Relaxed point defects in Cu2HgSiSe2S2 (C2)

Each is one defect in a periodic cell, named by the atoms that it adds and removes. Nearby atoms may have rearranged, and its site needn't be the most stable one. Unless it was free, the lattice is the bulk crystal's, which may come from another functional.

Te in place of one Cu atom (Cu11Hg6S12Se12Si6Te, charge +3), loosely relaxed in r2SCAN:
48
Lattice="3.3774 -8.4078 4.9871 3.3774 8.4078 4.9871 -5.1453 0 9.9773" pbc="T T T"
Cu 1.18 -2.922 3.568
Cu 1.124 2.733 3.569
Se -0.405 -1.083 4.1
Hg 3.459 0.132 5.271
Se 1.243 -4.014 5.731
Se 1.326 1.606 5.749
Cu -0.314 -0.113 6.323
S 3.327 -6.677 6.868
S 3.896 -1.63 7.036
S -2.083 1.19 6.955
S 3.848 4.044 6.971
Si 2.111 -2.752 7.456
Si 2.093 2.914 7.477
S 0.36 -1.585 7.905
S 0.356 4.053 8.016
Cu -1.392 2.68 8.52
Cu -1.427 -2.865 8.562
Cu 4.421 -0.065 8.598
Se -3.076 -1.191 9.206
Se 2.834 -4.001 9.274
Se 2.823 1.641 9.269
Hg 1.01 -0.142 9.899
Hg 0.947 5.762 9.875
Hg 0.822 -5.592 9.964
Se -1.18 -4.022 10.697
Se 4.729 -1.193 10.696
Se -1.107 1.608 10.696
Cu 3.124 -2.881 11.392
Cu 2.942 2.753 11.436
S 1.335 -1.589 11.985
Te -3.029 0.385 12.032
S 1.209 4.117 11.967
Si -0.47 -8.336 12.425
Si 5.32 0.171 12.432
Si -0.34 -2.819 12.457
Si -0.493 2.963 12.528
S 3.559 1.225 13
S -2.254 4.083 12.971
S -2.017 -1.778 13.261
Cu 1.811 -0.084 13.597
Se 0.365 -4.104 14.221
Se 0.226 1.62 14.233
Hg -1.971 -5.266 14.423
Hg -1.698 5.719 14.993
Se 2.221 -1.265 15.673
Cu 0.536 -2.879 16.315
Cu 0.516 2.767 16.36
S 1.093 1.152 17.862

Te in place of one Cu atom (Cu11Hg6S12Se12Si6Te, charge +1), relaxed in r2SCAN:
48
Lattice="3.3774 -8.4078 4.9871 3.3774 8.4078 4.9871 -5.1453 0 9.9773" pbc="T T T"
Cu 1.142 -2.901 3.598
Cu 1.072 2.914 3.7
Se -0.441 -1.076 4.115
Hg 3.512 0.268 5.335
Se 1.289 -4.038 5.744
Se 1.337 1.671 5.761
Cu -0.313 -0.044 6.305
S -2.104 1.242 6.866
S 3.426 -6.669 6.971
S 3.891 -1.622 7.014
S 3.846 4.078 6.973
Si 1.992 -8.185 7.419
Si 2.091 -2.708 7.454
Si 2.103 2.94 7.496
S 0.306 -1.577 7.852
S 0.347 4.041 8.032
Cu -1.483 -2.89 8.436
Cu -1.389 2.609 8.52
Cu 4.485 -0.082 8.577
Se -3.035 -1.171 9.068
Se 2.808 1.58 9.222
Se 2.763 -3.892 9.3
Hg 0.781 -5.537 9.839
Hg 0.852 -0.09 9.867
Hg 0.905 5.758 9.911
Se -1.201 -3.981 10.661
Se 4.785 -1.189 10.707
Se -1.251 1.502 10.777
Cu 2.994 2.701 11.375
Cu 3.141 -2.831 11.457
S 1.207 4.006 11.894
S 1.307 -1.569 11.959
Si -0.451 -8.345 12.347
Te -3.054 0.082 12.254
Si -0.322 -2.858 12.446
Si -0.537 2.931 12.503
S 3.568 1.209 12.959
S -2.257 4.089 12.983
S -1.919 -1.926 13.459
Cu 1.807 -0.088 13.562
Se 0.402 -4.15 14.21
Se 0.282 1.663 14.234
Hg -1.881 -5.395 14.564
Hg -1.612 5.782 14.948
Se 2.171 -1.252 15.61
Cu 0.519 -2.906 16.306
Cu 0.524 2.807 16.403
S 1.129 1.161 17.835

Te in place of one Cu atom (Cu11Hg6S12Se12Si6Te, charge -1), relaxed in r2SCAN:
48
Lattice="3.3774 -8.4078 4.9871 3.3774 8.4078 4.9871 -5.1453 0 9.9773" pbc="T T T"
Cu 1.163 -2.968 3.632
Cu 1.473 3.12 3.728
Se -0.636 -1.363 4.215
Hg 3.182 -0.159 4.805
Se 1.527 -4.13 5.702
Se 1.398 1.639 5.67
Cu -0.299 -0.079 6.233
S 3.889 -1.546 6.927
S -2.048 1.256 6.893
S 3.905 4.022 6.969
Si 2.174 -2.733 7.419
Si 2.145 2.894 7.43
S 2.699 -6.704 7.723
S 0.411 -1.564 7.823
S 0.401 4.052 7.891
Cu -1.385 -2.792 8.535
Cu 4.521 -0.036 8.5
Cu -1.38 2.737 8.471
Se -2.92 -1.06 9.177
Se 2.881 1.616 9.192
Se 2.862 -3.911 9.259
Hg 0.818 -5.656 9.76
Hg 0.915 -0.055 9.876
Hg 0.783 5.494 10.054
Se -1.152 -4.069 10.623
Se -0.961 1.702 10.622
Se 4.788 -1.189 10.667
Cu 3.111 -2.79 11.37
Cu 3.121 2.673 11.384
Te -3.583 1.221 11.839
S 1.232 -1.599 11.918
S 1.422 4.023 12.033
Si -0.402 -8.325 12.386
Si -0.463 -2.806 12.41
Si -0.404 2.978 12.453
Si 5.022 -0.056 12.631
S -2.232 -1.736 12.817
S 3.203 1.021 12.974
S -1.944 4.356 12.99
Cu 1.454 -0.185 13.637
Se 0.42 -3.956 14.15
Se 0.005 1.609 14.241
Hg -1.461 -5.682 14.872
Hg -1.451 5.905 15.171
Se 2.207 -1.232 15.658
Cu 0.512 -2.839 16.324
Cu 0.547 2.733 16.298
S 1.198 1.212 17.846

Te in place of one Cu atom (Cu11Hg6S12Se12Si6Te, atomic moments summing to 0.7 μB), relaxed in r2SCAN:
48
Lattice="3.3774 -8.4078 4.9871 3.3774 8.4078 4.9871 -5.1453 0 9.9773" pbc="T T T"
Cu 1.176 -2.957 3.617
Cu 1.291 2.853 3.589
Se -0.586 -1.312 4.256
Hg 3.24 -0.154 4.838
Se 1.484 -4.105 5.704
Se 1.405 1.582 5.708
Cu -0.308 -0.07 6.314
S -2.067 1.255 6.919
S 3.882 -1.557 6.965
S 3.896 4.035 6.966
Si 2.157 -2.737 7.435
Si 2.147 2.897 7.432
S 2.836 -6.626 7.578
S 0.387 -1.589 7.86
S 0.411 4.067 7.884
Cu -1.369 2.767 8.449
Cu 4.496 -0.04 8.533
Cu -1.393 -2.813 8.59
Se -2.998 -1.115 9.178
Se 2.875 1.637 9.212
Se 2.837 -3.907 9.297
Hg 0.803 -5.604 9.82
Hg 1.002 -0.117 9.874
Hg 0.8 5.522 10.007
Se -0.886 1.699 10.577
Se -1.166 -4.047 10.673
Se 4.809 -1.137 10.719
Cu 3.142 -2.748 11.386
Cu 3.069 2.728 11.395
Te -3.501 1.14 11.535
S 1.265 -1.567 11.954
S 1.35 4.061 12.052
Si -0.426 -8.326 12.392
Si -0.444 -2.766 12.433
Si -0.424 2.934 12.462
Si 5.128 0.006 12.681
S -2.216 -1.709 12.856
S 3.311 1.102 13.01
S -2.116 4.177 12.977
Cu 1.58 -0.146 13.657
Se 0.442 -3.935 14.16
Se 0.058 1.6 14.249
Hg -1.545 -5.56 14.73
Hg -1.559 5.799 15.076
Se 2.201 -1.26 15.683
Cu 0.529 2.744 16.318
Cu 0.503 -2.856 16.36
S 1.163 1.197 17.84

Te in place of one Cu atom (Cu11Hg6S12Se12Si6Te, charge +2, atomic moments summing to 0.8 μB), loosely relaxed in r2SCAN:
48
Lattice="3.3774 -8.4078 4.9871 3.3774 8.4078 4.9871 -5.1453 0 9.9773" pbc="T T T"
Cu 1.167 -2.894 3.559
Cu 1.113 2.736 3.588
Se -0.417 -1.07 4.108
Hg 3.513 0.199 5.382
Se 1.254 -4.007 5.723
Se 1.332 1.623 5.759
Cu -0.318 -0.096 6.329
S 3.336 -6.675 6.872
S -2.09 1.212 6.924
S 3.846 4.052 6.969
S 3.911 -1.652 7.053
Si 2.109 -2.75 7.46
Si 2.094 2.926 7.488
S 0.352 -1.589 7.895
S 0.356 4.052 8.029
Cu -1.43 -2.881 8.529
Cu -1.388 2.661 8.515
Cu 4.457 -0.066 8.597
Se -3.052 -1.192 9.148
Se 2.826 1.615 9.244
Se 2.815 -3.99 9.285
Hg 0.783 -5.578 9.912
Hg 0.948 -0.114 9.888
Hg 0.922 5.777 9.894
Se -1.187 -3.999 10.699
Se 4.747 -1.195 10.701
Se -1.179 1.571 10.725
Cu 3.132 -2.874 11.408
Cu 2.966 2.738 11.396
S 1.216 4.076 11.945
S 1.331 -1.581 11.963
Te -3.05 0.306 12.149
Si -0.46 -8.343 12.4
Si 5.324 0.19 12.421
Si -0.341 -2.805 12.455
Si -0.505 2.954 12.514
S 3.546 1.218 12.97
S -2.255 4.076 12.979
S -1.982 -1.791 13.345
Cu 1.806 -0.094 13.578
Se 0.372 -4.117 14.199
Se 0.244 1.628 14.226
Hg -1.952 -5.293 14.456
Hg -1.665 5.738 14.975
Se 2.187 -1.255 15.651
Cu 0.54 -2.914 16.302
Cu 0.517 2.776 16.36
S 1.115 1.162 17.848

Te in place of one Cu atom (Cu11Hg6S12Se12Si6Te, charge +2, atomic moments summing to 0.8 μB), loosely relaxed in HSE06:
48
Lattice="3.3774 -8.4078 4.9871 3.3774 8.4078 4.9871 -5.1453 0 9.9773" pbc="T T T"
Cu 1.177 -2.864 3.546
Cu 1.11 2.72 3.571
Se -0.444 -1.077 4.102
Hg 3.503 0.189 5.364
Se 1.275 -4 5.714
Se 1.352 1.62 5.764
Cu -0.32 -0.086 6.337
S 3.346 -6.703 6.832
S -2.117 1.212 6.925
S 3.88 -1.65 7.032
S 3.823 4.064 6.961
Si 2.099 -2.754 7.45
Si 2.091 2.932 7.481
S 0.356 -1.603 7.903
S 0.367 4.045 8.037
Cu -1.466 -2.877 8.529
Cu -1.407 2.659 8.518
Cu 4.452 -0.06 8.589
Se 2.804 -4.011 9.242
Se -3.078 -1.161 9.198
Se 2.798 1.622 9.23
Hg 0.782 -5.576 9.927
Hg 0.993 -0.146 9.868
Hg 0.903 5.762 9.889
Se -1.172 -4.002 10.708
Se 4.755 -1.197 10.706
Se -1.181 1.55 10.769
Cu 3.127 -2.888 11.393
Cu 2.983 2.742 11.4
S 1.321 -1.571 11.946
S 1.185 4.058 11.928
Te -3.039 0.323 12.11
Si -0.462 -8.336 12.426
Si -0.331 -2.8 12.442
Si 5.329 0.17 12.422
Si -0.507 2.942 12.537
S 3.59 1.227 12.984
S -2.231 4.07 13.019
S -1.958 -1.759 13.303
Cu 1.837 -0.103 13.595
Se 0.366 -4.087 14.193
Se 0.237 1.617 14.231
Hg -1.934 -5.268 14.451
Hg -1.681 5.741 14.984
Se 2.208 -1.256 15.693
Cu 0.542 -2.914 16.329
Cu 0.51 2.784 16.366
S 1.135 1.173 17.874

Te in place of one Cu atom (Cu11Hg6S12Se12Si6Te, charge +1), loosely relaxed in HSE06:
48
Lattice="3.3774 -8.4078 4.9871 3.3774 8.4078 4.9871 -5.1453 0 9.9773" pbc="T T T"
Cu 1.177 -2.87 3.589
Cu 1.086 2.904 3.691
Se -0.452 -1.079 4.108
Hg 3.512 0.284 5.354
Se 1.311 -4.025 5.735
Se 1.355 1.668 5.765
Cu -0.312 -0.036 6.313
S 3.442 -6.705 6.942
S -2.137 1.238 6.857
S 3.865 -1.62 6.999
S 3.817 4.09 6.973
Si 2.004 -8.203 7.417
Si 2.087 -2.716 7.448
Si 2.094 2.942 7.496
S 0.321 -1.584 7.865
S 0.354 4.032 8.048
Cu -1.507 -2.891 8.428
Cu -1.402 2.59 8.522
Cu 4.468 -0.07 8.583
Se -3.051 -1.149 9.083
Se 2.781 1.589 9.219
Se 2.751 -3.906 9.276
Hg 0.776 -5.541 9.848
Hg 0.884 -0.113 9.859
Hg 0.888 5.766 9.893
Se -1.193 -3.987 10.667
Se 4.79 -1.192 10.71
Se -1.273 1.451 10.835
Cu 3.008 2.72 11.369
Cu 3.139 -2.833 11.456
S 1.286 -1.566 11.937
S 1.171 3.998 11.867
Te -3.009 0.125 12.27
Si -0.463 -8.347 12.352
Si -0.327 -2.854 12.434
Si -0.536 2.911 12.516
S 3.603 1.212 12.959
S -2.221 4.087 13.008
S -1.883 -1.864 13.438
Cu 1.819 -0.093 13.562
Se 0.389 -4.145 14.185
Se 0.271 1.653 14.233
Hg -1.868 -5.397 14.586
Hg -1.62 5.786 14.951
Se 2.173 -1.258 15.629
Cu 0.514 -2.924 16.308
Cu 0.509 2.816 16.395
S 1.141 1.171 17.851

Te in place of one Cu atom (Cu11Hg6S12Se12Si6Te, atomic moments summing to 0.7 μB), loosely relaxed in HSE06:
48
Lattice="3.3774 -8.4078 4.9871 3.3774 8.4078 4.9871 -5.1453 0 9.9773" pbc="T T T"
Cu 1.192 -2.938 3.619
Cu 1.296 2.853 3.58
Se -0.608 -1.326 4.258
Hg 3.243 -0.135 4.836
Se 1.509 -4.114 5.71
Se 1.409 1.58 5.709
Cu -0.315 -0.066 6.314
S -2.096 1.254 6.907
S 3.849 -1.55 6.953
S 3.874 4.04 6.962
Si 2.154 -2.746 7.432
Si 2.143 2.887 7.432
S 2.851 -6.648 7.536
S 0.409 -1.588 7.874
S 0.422 4.053 7.901
Cu 4.496 -0.033 8.54
Cu -1.384 2.759 8.465
Cu -1.408 -2.802 8.587
Se -3.026 -1.089 9.203
Se 2.857 1.637 9.209
Se 2.814 -3.945 9.264
Hg 0.797 -5.601 9.835
Hg 1 -0.096 9.873
Hg 0.8 5.515 10.008
Se -0.886 1.68 10.607
Se -1.15 -4.044 10.676
Se 4.818 -1.155 10.732
Cu 3.134 -2.771 11.369
Cu 3.094 2.717 11.413
Te -3.502 1.15 11.514
S 1.257 -1.559 11.927
S 1.333 4.05 12.034
Si -0.429 -8.328 12.398
Si -0.447 -2.746 12.413
Si -0.425 2.924 12.469
Si 5.147 -0.011 12.68
S -2.202 -1.662 12.835
S -2.097 4.167 12.99
S 3.355 1.093 13.051
Cu 1.58 -0.15 13.66
Se 0.427 -3.911 14.139
Se 0.049 1.596 14.242
Hg -1.537 -5.524 14.709
Hg -1.564 5.797 15.08
Se 2.222 -1.271 15.702
Cu 0.533 2.75 16.319
Cu 0.492 -2.852 16.366
S 1.186 1.204 17.864

Te in place of one Cu atom (Cu11Hg6S12Se12Si6Te, charge -1), loosely relaxed in HSE06:
48
Lattice="3.3774 -8.4078 4.9871 3.3774 8.4078 4.9871 -5.1453 0 9.9773" pbc="T T T"
Cu 1.18 -2.953 3.639
Cu 1.501 3.136 3.73
Se -0.663 -1.369 4.218
Hg 3.188 -0.132 4.795
Se 1.556 -4.139 5.71
Se 1.404 1.636 5.672
Cu -0.301 -0.076 6.246
S 3.852 -1.544 6.904
S -2.078 1.256 6.876
S 3.884 4.031 6.965
Si 2.166 -2.743 7.416
Si 2.144 2.884 7.428
S 2.703 -6.722 7.701
S 0.43 -1.566 7.853
S 0.419 4.042 7.906
Cu -1.407 -2.782 8.534
Cu 4.522 -0.036 8.495
Cu -1.381 2.726 8.478
Se 2.83 -3.951 9.23
Se -2.94 -1.032 9.201
Se 2.861 1.607 9.181
Hg 0.808 -5.66 9.77
Hg 0.904 -0.027 9.882
Hg 0.786 5.484 10.052
Se -1.14 -4.068 10.626
Se -0.98 1.677 10.649
Se 4.797 -1.207 10.677
Cu 3.102 -2.807 11.355
Cu 3.143 2.665 11.389
Te -3.592 1.227 11.836
S 1.221 -1.586 11.893
S 1.405 4.01 12.017
Si -0.405 -8.332 12.393
Si -0.466 -2.788 12.39
Si -0.409 2.964 12.454
Si 5.035 -0.071 12.63
S -2.218 -1.692 12.801
S 3.236 1.014 13.013
S -1.907 4.368 12.989
Cu 1.449 -0.188 13.648
Se 0.412 -3.938 14.117
Se -0.002 1.61 14.239
Hg -1.432 -5.655 14.862
Hg -1.455 5.902 15.164
Se 2.233 -1.246 15.678
Cu 0.498 -2.838 16.315
Cu 0.55 2.737 16.31
S 1.226 1.216 17.873

Te in place of one Cu atom (Cu11Hg6S12Se12Si6Te, charge +3), loosely relaxed in HSE06:
48
Lattice="3.3774 -8.4078 4.9871 3.3774 8.4078 4.9871 -5.1453 0 9.9773" pbc="T T T"
Cu 1.137 -2.834 3.539
Cu 1.077 2.726 3.546
Se -0.473 -1.102 4.125
Hg 3.222 5.524 5.083
Hg 3.393 0.12 5.189
Se 1.249 -3.972 5.723
Se 1.333 1.617 5.732
Cu -0.328 -0.071 6.344
S 3.424 -6.757 6.818
S 3.837 -1.591 7
S -2.099 1.247 6.964
S 3.849 4.011 7
Si 2.083 -2.725 7.45
Si 2.084 2.901 7.474
S 0.335 -1.576 7.915
S 0.382 4.07 7.998
Cu -1.393 2.735 8.529
Cu -1.37 -2.927 8.641
Cu 4.427 -0.023 8.559
Se 2.803 -3.998 9.214
Se -3.163 -1.216 9.274
Se 2.793 1.649 9.258
Hg 0.829 -5.582 9.915
Hg 1.133 -0.236 9.881
Hg 0.902 5.737 9.882
Se 4.756 -1.171 10.68
Se -1.042 1.622 10.695
Se -1.144 -4.05 10.757
Cu 3.124 -2.879 11.354
Cu 2.962 2.779 11.439
Te -3.009 0.182 11.601
S 1.349 -1.56 12.01
S 1.181 4.109 11.986
Si 5.357 0.147 12.432
Si -0.471 -8.225 12.461
Si -0.305 -2.806 12.459
Si -0.488 2.954 12.591
S 3.625 1.23 12.979
S -2.262 4.043 12.993
S -2.014 -1.747 13.167
Cu 1.907 -0.107 13.684
Se 0.374 -4.038 14.241
Se 0.223 1.576 14.242
Hg -1.935 -5.168 14.511
Se 2.25 -1.247 15.808
Cu 0.503 -2.856 16.383
Cu 0.512 2.734 16.358
S 1.134 1.225 17.956
